Relaxed structures from a DFT study of these cases:
- a Ga dangling bond (backed by three N) with Si in place of the Ga near the interface of SiO2 on the polar faces of GaN
- a Ga dangling bond (backed by three N) near the interface of SiO2 on the polar faces of GaN

They can include metastable forms and reference structures, such as a clean host or a free molecule. Learned potentials proposed many of the starting structures, and made any amorphous part.

A periodic cell (Ga78H5N75O73Si34), relaxed in r2SCAN:
265
Lattice="11.4786 0 0 -0.4415 11.4701 0 0.483 -0.349 25.1699" pbc="T T T"
N 2.299 8.863 0.435
N 8.456 7.216 0.511
N 4.59 11.129 0.605
N 9.376 4.196 0.702
N 6.246 4.894 0.745
N 3.219 5.747 0.719
N 0.113 6.495 0.718
N 5.408 8.025 0.689
N 1.886 0.476 0.844
N 1.005 3.482 0.85
N 10.706 9.578 0.827
N 7.717 10.368 0.844
N 10.309 1.201 0.908
N 7.193 1.938 0.899
N 4.107 2.735 0.967
Ga 4.069 9.362 1.22
Ga 8.01 5.446 1.27
Ga 1.876 7.077 1.266
Ga 10.249 7.75 1.257
Ga 7.195 8.561 1.329
Ga 1.026 10.104 1.318
Ga 6.754 0.126 1.389
Ga 3.715 0.896 1.353
Ga 8.973 2.445 1.44
Ga 2.759 4.009 1.437
Ga 11.118 4.753 1.363
Ga 4.995 6.216 1.373
Ga 0.56 1.715 1.501
Ga 5.877 3.2 1.527
Ga 9.45 10.902 1.498
N 1.894 7.059 3.249
N 10.246 7.788 3.247
N 4.088 9.329 3.222
N 6.748 0.132 3.349
N 3.675 0.9 3.332
N 11.141 4.735 3.321
N 8.055 5.507 3.261
N 4.984 6.267 3.314
N 7.186 8.548 3.283
N 1.018 10.081 3.281
N 0.579 1.687 3.421
N 8.948 2.448 3.392
N 5.866 3.203 3.44
N 2.763 3.988 3.37
N 9.413 10.856 3.421
Ga 3.212 5.783 3.946
Ga 0.116 6.535 3.905
Ga 8.502 7.272 3.941
Ga 5.41 8.06 3.927
Ga 2.344 8.827 3.933
Ga 1.909 0.387 3.968
Ga 10.284 1.181 4.029
Ga 7.187 1.911 4.016
Ga 4.081 2.689 4.001
Ga 0.994 3.484 3.995
Ga 9.371 4.251 3.967
Ga 6.312 5.008 3.986
Ga 10.739 9.552 3.951
Ga 7.632 10.326 3.977
Ga 4.54 11.09 3.964
N 1.894 0.386 5.923
N 4.078 2.697 5.949
N 0.993 3.468 5.926
N 9.368 4.251 5.919
N 6.301 5.009 5.936
N 3.228 5.772 5.891
N 0.125 6.53 5.878
N 8.502 7.283 5.907
N 5.423 8.056 5.902
N 2.349 8.834 5.897
N 10.746 9.565 5.906
N 7.634 10.329 5.934
N 4.544 11.097 5.93
N 10.284 1.17 5.975
N 7.172 1.922 5.953
Ga 8.938 2.458 6.547
Ga 2.751 4 6.54
Ga 11.147 4.739 6.531
Ga 1.906 7.042 6.508
Ga 10.269 7.797 6.541
Ga 6.753 0.134 6.577
Ga 3.65 0.9 6.562
Ga 0.594 1.678 6.569
Ga 5.854 3.221 6.563
Ga 8.053 5.514 6.599
Ga 4.979 6.278 6.579
Ga 7.185 8.553 6.578
Ga 4.11 9.318 6.578
Ga 1.015 10.085 6.581
Ga 9.413 10.827 6.555
N 1.933 7.04 8.44
N 6.764 0.14 8.535
N 3.644 0.909 8.518
N 0.612 1.672 8.527
N 8.923 2.456 8.477
N 5.839 3.229 8.515
N 2.723 4.009 8.471
N 11.146 4.719 8.476
N 10.262 7.801 8.496
N 7.194 8.558 8.546
N 9.436 10.818 8.508
N 8.037 5.508 8.566
N 4.98 6.27 8.55
N 4.127 9.319 8.553
N 1.02 10.09 8.561
Ga 10.277 1.182 9.03
Ga 0.16 6.524 9.004
Ga 7.163 1.951 9.14
Ga 4.039 2.739 9.074
Ga 9.384 4.221 9.139
Ga 2.339 8.789 9.149
Ga 4.543 11.137 9.137
Ga 1.91 0.397 9.234
Ga 0.996 3.469 9.176
Ga 6.266 4.986 9.243
Ga 3.205 5.749 9.185
Ga 8.512 7.286 9.204
Ga 5.455 8.027 9.216
Ga 10.748 9.546 9.213
Ga 7.674 10.344 9.179
N 10.262 1.21 10.912
N 0.229 6.53 10.871
N 3.907 2.831 10.976
N 7.113 1.971 11.09
N 9.392 4.205 11.082
N 3.184 5.621 11.133
N 2.385 8.768 11.1
N 7.742 10.375 11.129
N 4.523 11.171 11.12
N 1.028 3.471 11.22
N 8.511 7.272 11.182
N 5.468 8.036 11.237
N 1.936 0.396 11.292
N 6.222 4.958 11.256
N 10.792 9.489 11.252
Ga 4.129 9.35 11.496
Ga 11.147 4.846 11.619
Ga 6.794 0.17 11.713
Ga 0.473 1.59 11.725
Ga 8.923 2.421 11.68
Ga 5.702 3.137 11.739
Ga 10.351 7.599 11.675
Ga 9.548 10.921 11.69
Ga 3.732 1.074 11.775
Ga 8.031 5.449 11.768
Ga 1.897 6.965 11.8
Si 2.748 3.967 11.911
Ga 7.265 8.615 11.896
Ga 1.101 10.017 11.918
Ga 4.9 6.236 11.974
O 10.642 6.039 13.064
O 10.959 0.321 13.202
O 4.908 2.013 13.188
H 1.698 6.934 13.308
O 6.637 -0.179 13.448
O 8.921 1.971 13.437
O 8.185 5.304 13.557
O 7.398 8.924 13.691
O 1.458 9.756 13.666
O 4.817 6.397 13.789
Si 9.607 5.574 14.243
Si 9.816 0.916 14.263
Si 7.067 10.345 14.41
Si 4.952 2.421 14.791
O 8.493 11.106 14.756
O 6.054 3.632 14.855
O 3.165 8.082 14.914
Si 2.382 9.495 14.945
O 3.539 10.647 14.948
O 10.125 4.237 14.961
Si 3.927 6.669 15.112
O 3.493 2.91 15.274
O 2.807 5.484 15.27
O 9.625 6.822 15.275
O 10.568 1.67 15.478
O 5.419 1.202 15.736
O 0.969 3.497 15.669
O 6.092 10.236 15.716
Si 10.885 3.198 15.935
Si 2.484 4.021 15.882
O 7.368 5.832 16.023
Si 4.728 11.081 15.971
Si 6.775 4.303 16.15
O 1.532 9.57 16.305
Si 8.515 6.937 16.433
O 4.773 6.765 16.532
O 8.179 8.514 16.648
O 7.9 3.281 16.69
O 10.492 9.868 16.848
O 5.622 4.426 17.29
O 10.344 3.348 17.473
O 2.64 4.118 17.469
Si 0.484 9.59 17.506
Si 9.012 9.643 17.48
O 4.216 10.799 17.478
O 8.098 10.966 17.672
Si 5.264 5.916 17.847
O 9.111 6.463 17.861
Si 8.811 3.193 18.04
O 0.513 8.164 18.296
O 0.898 10.793 18.53
O 6.595 6.419 18.677
O 8.561 1.809 18.819
Si 2.738 4.852 18.887
O 4.059 5.799 18.913
Si 4.862 -0.19 19.012
Si 7.997 0.306 18.983
O 9.365 9.186 19.002
O 6.406 0.263 19.135
O 8.344 4.353 19.082
Si 8.128 5.962 19.054
O 1.448 5.79 19.169
O 3.974 1.144 19.27
Si 0.984 7.285 19.579
O 2.878 3.638 19.924
O 4.013 10.035 19.995
Si 1.182 -0.152 20.063
O 2.265 8.023 20.232
O 1.637 1.384 20.297
Si 3.114 2.088 20.279
O 8.133 11.066 20.33
Si 9.419 10.094 20.352
O 8.593 6.611 20.451
O 10.68 11.095 20.48
O 11.227 7.12 20.639
Si 2.861 9.357 20.931
O 1.663 10.438 21.05
Si 9.766 7.354 21.289
O 9.473 8.94 21.468
O 3.959 2.196 21.651
O 5.339 0.037 22.33
O 3.244 8.92 22.456
Si 4.83 1.483 22.794
O 9.659 6.751 22.817
O 5.729 8.966 23.409
O 4.917 4.47 23.509
O 11.063 4.594 23.542
O 1.118 7.656 23.508
O 6.051 2.241 23.557
O 9.776 2.233 23.619
O 8.364 4.42 23.632
O 2.326 5.05 23.56
O 1.117 1.193 23.728
O 6.973 6.567 23.653
O 7.788 -0.242 23.8
O 4.278 6.913 23.801
O 8.323 8.639 23.828
Si 2.292 8.705 23.772
Ga 5.599 10.707 23.777
O 9.912 10.656 23.822
O 3.696 1.053 23.943
Ga 0.76 5.905 23.926
Si 8.529 7.053 23.938
O 1.655 10.209 23.865
Si 9.791 3.772 24.047
Ga 6.604 4.006 23.963
Ga 10.853 0.897 24.103
Si 3.776 5.387 24.091
Si 5.736 7.564 24.088
Si 8.445 10.174 24.242
Si 2.314 0.288 24.253
H 7.648 1.557 25.043
H 1.498 3.08 24.996
H 11.132 9.349 24.98
H 4.667 2.408 25.121

A periodic cell (Ga78H5N75O73Si34, charge +2), relaxed in r2SCAN:
265
Lattice="11.4786 0 0 -0.4415 11.4701 0 0.483 -0.349 25.1699" pbc="T T T"
N 2.308 8.86 0.442
N 8.463 7.215 0.512
N 4.598 11.129 0.61
N 9.386 4.196 0.717
N 3.225 5.747 0.734
N 0.121 6.495 0.73
N 5.415 8.024 0.696
N 6.252 4.895 0.759
N 10.715 9.577 0.832
N 1.894 0.475 0.856
N 10.319 1.2 0.918
N 7.2 1.939 0.908
N 1.015 3.482 0.866
N 7.725 10.365 0.851
N 4.115 2.739 0.983
Ga 10.255 7.749 1.247
Ga 4.077 9.363 1.209
Ga 3.725 0.896 1.343
Ga 8.018 5.448 1.262
Ga 1.884 7.079 1.261
Ga 7.203 8.56 1.319
Ga 1.035 10.101 1.31
Ga 6.762 0.124 1.379
Ga 8.982 2.443 1.434
Ga 2.768 4.011 1.444
Ga 11.126 4.754 1.362
Ga 5.002 6.218 1.373
Ga 0.568 1.715 1.5
Ga 5.886 3.201 1.529
Ga 9.458 10.9 1.491
N 4.097 9.331 3.229
N 3.685 0.903 3.344
N 11.152 4.736 3.337
N 8.064 5.51 3.268
N 4.991 6.269 3.328
N 1.903 7.061 3.262
N 10.254 7.791 3.253
N 7.195 8.549 3.286
N 1.026 10.082 3.287
N 6.758 0.133 3.354
N 0.589 1.69 3.436
N 8.956 2.45 3.4
N 2.772 3.99 3.393
N 9.423 10.856 3.426
N 5.875 3.203 3.455
Ga 3.221 5.789 3.941
Ga 0.123 6.54 3.891
Ga 8.511 7.275 3.932
Ga 5.42 8.066 3.914
Ga 2.354 8.832 3.924
Ga 10.748 9.553 3.942
Ga 1.919 0.385 3.955
Ga 10.29 1.179 4.015
Ga 7.198 1.909 4.006
Ga 4.092 2.687 3.995
Ga 1.002 3.486 3.994
Ga 9.376 4.252 3.955
Ga 6.323 5.011 3.975
Ga 7.641 10.326 3.964
Ga 4.552 11.09 3.952
N 1.907 0.385 5.93
N 9.376 4.254 5.925
N 6.314 5.012 5.943
N 3.237 5.777 5.915
N 0.133 6.539 5.887
N 8.512 7.287 5.913
N 5.434 8.062 5.906
N 2.359 8.84 5.905
N 10.756 9.57 5.913
N 7.644 10.332 5.937
N 4.556 11.098 5.937
N 10.292 1.171 5.98
N 7.186 1.923 5.96
N 4.09 2.698 5.975
N 1.004 3.471 5.955
Ga 3.662 0.89 6.546
Ga 0.598 1.663 6.536
Ga 8.951 2.46 6.536
Ga 5.878 3.225 6.542
Ga 2.769 4.003 6.511
Ga 11.145 4.756 6.501
Ga 1.907 7.056 6.49
Ga 10.274 7.806 6.532
Ga 9.42 10.827 6.544
Ga 6.766 0.135 6.566
Ga 8.065 5.522 6.589
Ga 5.001 6.288 6.555
Ga 7.197 8.559 6.567
Ga 4.121 9.32 6.568
Ga 1.022 10.086 6.573
N 1.934 7.058 8.444
N 6.776 0.144 8.539
N 3.656 0.903 8.53
N 0.62 1.661 8.532
N 8.939 2.46 8.48
N 5.861 3.234 8.519
N 2.744 4.011 8.526
N 11.146 4.737 8.48
N 10.272 7.808 8.501
N 7.206 8.564 8.549
N 9.446 10.822 8.512
N 8.048 5.514 8.574
N 5.003 6.281 8.554
N 4.136 9.32 8.562
N 1.029 10.1 8.574
Ga 10.277 1.176 9.029
Ga 4.092 2.705 9.003
Ga 0.963 3.459 9.007
Ga 0.161 6.545 9.008
Ga 7.186 1.947 9.131
Ga 9.383 4.223 9.136
Ga 3.231 5.81 9.093
Ga 4.566 11.128 9.132
Ga 1.923 0.394 9.242
Ga 6.286 4.992 9.233
Ga 8.521 7.297 9.201
Ga 5.473 8.044 9.211
Ga 2.35 8.809 9.151
Ga 10.753 9.553 9.211
Ga 7.686 10.347 9.173
N 10.284 1.22 10.915
N 0.239 6.538 10.88
N 3.91 2.828 10.976
N 7.126 1.976 11.086
N 9.421 4.206 11.083
N 3.19 5.615 11.127
N 2.397 8.762 11.111
N 7.753 10.38 11.131
N 4.541 11.169 11.123
N 8.517 7.282 11.185
N 5.473 8.034 11.242
N 1.961 0.405 11.317
Si 2.712 3.991 11.259
N 6.232 4.956 11.256
N 10.8 9.5 11.26
N 1.077 3.486 11.376
Ga 4.14 9.35 11.517
Ga 6.818 0.172 11.716
Ga 8.94 2.426 11.683
Ga 11.136 4.883 11.651
Ga 10.349 7.616 11.692
Ga 9.549 10.922 11.694
Ga 3.757 1.032 11.804
Ga 0.465 1.521 11.798
Ga 5.764 3.147 11.769
Ga 8.055 5.46 11.764
Ga 1.876 7.001 11.82
Ga 7.276 8.626 11.908
Ga 1.104 10.013 11.932
Ga 4.973 6.259 11.995
O 10.633 6.067 13.075
O 10.998 0.36 13.208
O 4.867 2.062 13.157
H 1.747 6.829 13.32
O 8.936 1.979 13.432
O 6.64 -0.107 13.456
O 8.181 5.307 13.546
O 7.318 8.949 13.695
O 1.428 9.732 13.671
O 4.765 6.289 13.784
Si 9.823 0.93 14.275
Si 9.591 5.587 14.259
Si 7.045 10.384 14.417
O 8.511 11.096 14.706
Si 4.916 2.464 14.781
O 6.046 3.641 14.829
O 3.205 8.097 14.829
O 10.118 4.239 14.944
Si 2.379 9.488 14.941
O 3.518 10.66 14.92
O 3.43 3.008 15.115
Si 3.897 6.664 15.11
O 2.723 5.524 15.256
O 9.608 6.837 15.275
O 10.558 1.681 15.491
O 5.317 1.243 15.733
O 0.942 3.513 15.675
O 6.074 10.311 15.722
Si 2.445 4.056 15.888
Si 10.856 3.213 15.953
O 7.354 5.844 15.996
Si 4.681 11.11 15.976
Si 6.768 4.316 16.138
O 1.551 9.517 16.306
Si 8.495 6.95 16.438
O 4.736 6.756 16.519
O 8.166 8.528 16.637
O 7.888 3.289 16.671
O 10.506 9.841 16.827
O 5.602 4.431 17.259
O 10.315 3.367 17.48
O 2.68 4.101 17.455
Si 0.49 9.563 17.508
Si 9.027 9.642 17.473
O 4.16 10.809 17.467
O 8.134 10.98 17.648
Si 5.246 5.914 17.844
O 9.091 6.461 17.855
Si 8.777 3.197 18.043
O 0.512 8.139 18.293
O 0.903 10.774 18.519
O 6.579 6.428 18.652
O 8.526 1.811 18.807
Si 2.735 4.833 18.89
O 4.05 5.789 18.911
Si 4.852 -0.21 19.012
Si 7.996 0.293 18.965
O 9.371 9.179 18.991
O 6.405 0.211 19.085
O 8.302 4.357 19.075
O 1.436 5.762 19.143
Si 8.108 5.968 19.054
O 3.995 1.138 19.29
Si 0.979 7.258 19.576
O 2.871 3.616 19.915
O 4.003 10.01 19.983
Si 1.183 -0.173 20.057
O 2.266 7.984 20.23
O 1.647 1.358 20.3
Si 3.117 2.072 20.293
Si 9.419 10.088 20.344
O 8.13 11.058 20.312
O 8.577 6.615 20.447
O 10.677 11.091 20.465
O 11.219 7.095 20.631
Si 2.854 9.327 20.921
O 1.649 10.398 21.041
Si 9.762 7.347 21.283
O 9.475 8.935 21.461
O 3.952 2.204 21.67
O 5.343 0.047 22.324
O 3.244 8.903 22.449
Si 4.834 1.488 22.802
O 9.658 6.743 22.811
O 5.726 8.966 23.418
O 4.922 4.466 23.524
O 1.115 7.657 23.523
O 6.057 2.239 23.573
O 9.773 2.228 23.641
O 11.071 4.589 23.556
O 2.328 5.042 23.579
O 1.127 1.196 23.744
O 8.371 4.428 23.655
O 6.974 6.563 23.659
O 7.795 -0.242 23.811
O 4.278 6.911 23.814
O 8.324 8.635 23.834
Si 2.297 8.701 23.767
Ga 5.608 10.71 23.763
O 9.923 10.65 23.836
Ga 0.764 5.905 23.925
Si 8.532 7.046 23.932
O 1.671 10.207 23.874
O 3.71 1.05 23.962
Ga 6.611 4.005 23.963
Ga 10.862 0.894 24.1
Si 9.798 3.771 24.055
Si 3.78 5.383 24.099
Si 5.738 7.562 24.088
Si 8.452 10.169 24.242
Si 2.324 0.288 24.259
H 1.511 3.082 25.011
H 11.14 9.348 24.984
H 7.654 1.561 25.05
H 4.675 2.417 25.136

A periodic cell (Ga78H5N75O73Si34, charge +4), relaxed in r2SCAN:
265
Lattice="11.4786 0 0 -0.4415 11.4701 0 0.483 -0.349 25.1699" pbc="T T T"
N 2.306 8.857 0.429
N 8.459 7.219 0.512
N 4.595 11.129 0.612
N 9.383 4.198 0.71
N 6.253 4.903 0.75
N 3.228 5.745 0.727
N 0.118 6.493 0.715
N 5.41 8.025 0.686
N 10.711 9.575 0.829
N 7.721 10.366 0.849
N 1.892 0.473 0.851
N 10.316 1.198 0.909
N 7.198 1.941 0.897
N 1.012 3.482 0.862
N 4.109 2.734 0.965
Ga 10.252 7.748 1.246
Ga 4.071 9.36 1.211
Ga 8.022 5.454 1.269
Ga 1.877 7.078 1.257
Ga 7.2 8.561 1.32
Ga 1.03 10.101 1.31
Ga 6.763 0.127 1.385
Ga 3.718 0.894 1.352
Ga 8.982 2.446 1.431
Ga 2.762 4.01 1.444
Ga 11.124 4.756 1.361
Ga 4.999 6.225 1.377
Ga 0.564 1.714 1.498
Ga 5.881 3.204 1.517
Ga 9.455 10.901 1.49
N 10.255 7.787 3.248
N 4.096 9.328 3.224
N 3.685 0.9 3.341
N 11.153 4.734 3.331
N 8.064 5.506 3.265
N 4.993 6.267 3.324
N 1.904 7.057 3.255
N 7.194 8.545 3.283
N 1.028 10.079 3.283
N 6.758 0.131 3.351
N 0.589 1.687 3.43
N 8.957 2.447 3.393
N 5.875 3.201 3.439
N 2.774 3.987 3.386
N 9.423 10.854 3.421
Ga 0.127 6.535 3.902
Ga 8.515 7.271 3.942
Ga 5.423 8.061 3.927
Ga 2.356 8.825 3.933
Ga 10.751 9.548 3.95
Ga 1.92 0.38 3.967
Ga 10.294 1.174 4.026
Ga 7.2 1.905 4.013
Ga 4.095 2.682 4.006
Ga 1.004 3.48 4.002
Ga 9.382 4.247 3.966
Ga 6.325 5.004 3.985
Ga 3.223 5.783 3.951
Ga 7.644 10.32 3.975
Ga 4.553 11.084 3.964
N 1.907 0.383 5.931
N 9.378 4.251 5.924
N 6.315 5.008 5.941
N 3.238 5.772 5.913
N 0.134 6.534 5.885
N 8.513 7.284 5.911
N 5.434 8.058 5.906
N 2.358 8.836 5.903
N 10.757 9.567 5.91
N 7.645 10.329 5.935
N 4.555 11.095 5.935
N 10.294 1.168 5.979
N 7.186 1.921 5.956
N 4.091 2.696 5.971
N 1.006 3.468 5.951
Ga 2.766 4 6.532
Ga 11.147 4.752 6.521
Ga 1.907 7.054 6.505
Ga 10.274 7.805 6.546
Ga 6.765 0.134 6.58
Ga 3.661 0.89 6.563
Ga 0.599 1.665 6.558
Ga 8.949 2.459 6.551
Ga 5.876 3.223 6.559
Ga 8.064 5.52 6.603
Ga 4.999 6.285 6.572
Ga 7.194 8.557 6.582
Ga 4.119 9.319 6.583
Ga 1.022 10.086 6.59
Ga 9.42 10.827 6.559
N 1.936 7.054 8.449
N 6.777 0.14 8.541
N 3.657 0.901 8.534
N 0.623 1.661 8.539
N 8.939 2.457 8.484
N 5.861 3.229 8.524
N 2.743 4.007 8.526
N 11.15 4.731 8.487
N 10.274 7.805 8.502
N 9.448 10.819 8.514
N 8.049 5.509 8.575
N 5.004 6.276 8.557
N 7.206 8.56 8.55
N 4.138 9.317 8.562
N 1.031 10.096 8.578
Ga 10.28 1.173 9.045
Ga 4.092 2.702 9.023
Ga 0.163 6.54 9.023
Ga 7.186 1.943 9.148
Ga 0.965 3.456 9.053
Ga 3.232 5.803 9.11
Ga 4.566 11.123 9.149
Ga 9.386 4.219 9.152
Ga 6.287 4.987 9.249
Ga 8.525 7.293 9.214
Ga 5.474 8.04 9.227
Ga 2.353 8.805 9.167
Ga 10.755 9.548 9.229
Ga 7.689 10.342 9.188
Ga 1.924 0.391 9.261
N 10.284 1.217 10.924
N 0.241 6.537 10.888
N 3.91 2.825 10.989
N 7.127 1.972 11.095
N 9.422 4.202 11.093
N 3.192 5.613 11.134
N 2.401 8.759 11.12
N 7.754 10.376 11.137
N 4.541 11.166 11.13
N 8.518 7.278 11.186
N 5.474 8.032 11.246
N 1.963 0.402 11.325
Si 2.716 3.99 11.28
N 6.233 4.952 11.261
N 10.799 9.496 11.263
N 1.076 3.485 11.362
Ga 4.142 9.349 11.54
Ga 6.819 0.169 11.731
Ga 8.94 2.423 11.7
Ga 11.134 4.885 11.666
Ga 10.349 7.612 11.712
Ga 9.547 10.919 11.712
Ga 3.76 1.028 11.825
Ga 0.461 1.509 11.817
Ga 5.767 3.143 11.79
Ga 8.054 5.458 11.777
Ga 1.877 7 11.835
Ga 7.277 8.62 11.917
Ga 1.103 10.009 11.942
Ga 4.978 6.257 12.006
O 10.626 6.075 13.08
O 10.992 0.352 13.217
O 4.87 2.053 13.166
H 1.745 6.816 13.334
O 8.919 1.956 13.439
O 6.627 -0.145 13.461
O 8.176 5.311 13.556
O 7.326 8.929 13.703
O 1.421 9.72 13.676
O 4.771 6.291 13.79
Si 9.815 0.919 14.29
Si 9.589 5.585 14.271
Si 7.044 10.361 14.43
O 8.506 11.081 14.714
Si 4.919 2.455 14.795
O 6.046 3.635 14.836
O 3.197 8.089 14.833
O 10.121 4.227 14.928
Si 2.373 9.481 14.946
O 3.514 10.653 14.92
O 3.432 2.994 15.129
Si 3.899 6.661 15.116
O 2.731 5.513 15.253
O 9.612 6.827 15.294
O 10.552 1.674 15.499
O 5.325 1.229 15.737
O 0.942 3.503 15.664
O 6.068 10.288 15.729
Si 2.442 4.048 15.886
Si 10.856 3.209 15.95
O 7.353 5.837 16.01
Si 4.679 11.097 15.975
Si 6.765 4.308 16.148
O 1.541 9.519 16.309
Si 8.492 6.945 16.45
O 4.737 6.756 16.525
O 8.156 8.524 16.639
O 7.887 3.283 16.679
O 10.488 9.846 16.829
O 5.596 4.427 17.267
O 10.318 3.376 17.476
O 2.66 4.111 17.457
Si 0.473 9.566 17.5
Si 9.008 9.64 17.474
O 4.157 10.8 17.47
O 8.11 10.975 17.652
Si 5.248 5.913 17.848
O 9.087 6.47 17.874
Si 8.784 3.199 18.045
O 0.497 8.145 18.294
O 0.885 10.769 18.522
O 6.574 6.422 18.669
O 8.542 1.81 18.812
Si 2.724 4.852 18.884
O 4.042 5.799 18.911
Si 4.845 -0.188 18.999
Si 7.987 0.304 18.964
O 9.356 9.179 18.995
O 6.392 0.249 19.09
O 8.306 4.353 19.082
Si 8.104 5.963 19.065
O 1.432 5.781 19.159
O 3.967 1.15 19.268
Si 0.966 7.273 19.578
O 2.856 3.633 19.915
Si 1.151 -0.165 20.048
O 4.004 10.052 20.009
Si 3.07 2.079 20.248
O 2.248 8.019 20.235
O 1.601 1.376 20.267
Si 9.393 10.086 20.345
O 8.107 11.06 20.316
O 8.572 6.601 20.468
O 10.657 11.082 20.483
O 11.216 7.116 20.645
Si 2.84 9.36 20.914
O 1.646 10.442 21.049
Si 9.753 7.355 21.281
O 9.442 8.937 21.471
O 3.879 2.174 21.655
O 5.445 0.104 22.315
O 3.238 8.946 22.456
Si 4.786 1.499 22.768
O 9.674 6.761 22.826
O 5.692 8.968 23.412
O 5.986 2.308 23.533
O 4.931 4.468 23.504
O 11.084 4.563 23.547
O 1.128 7.636 23.5
O 8.393 4.442 23.631
O 2.325 5.015 23.581
O 1.125 1.207 23.747
O 9.747 2.216 23.653
O 6.971 6.545 23.66
O 7.782 -0.236 23.821
O 4.292 6.886 23.782
O 8.274 8.633 23.838
Si 2.279 8.707 23.758
O 9.914 10.643 23.835
Ga 5.598 10.707 23.791
O 3.72 0.974 23.93
Ga 0.758 5.894 23.902
Si 8.535 7.049 23.929
O 1.613 10.193 23.883
Si 9.804 3.763 24.046
Ga 6.641 4.097 23.957
Ga 10.857 0.889 24.082
Si 3.766 5.376 24.1
Si 5.739 7.559 24.08
Si 8.443 10.168 24.238
Si 2.303 0.271 24.253
H 7.678 1.554 25.04
H 1.502 3.084 25.007
H 11.138 9.349 24.981
H 4.663 2.411 25.118
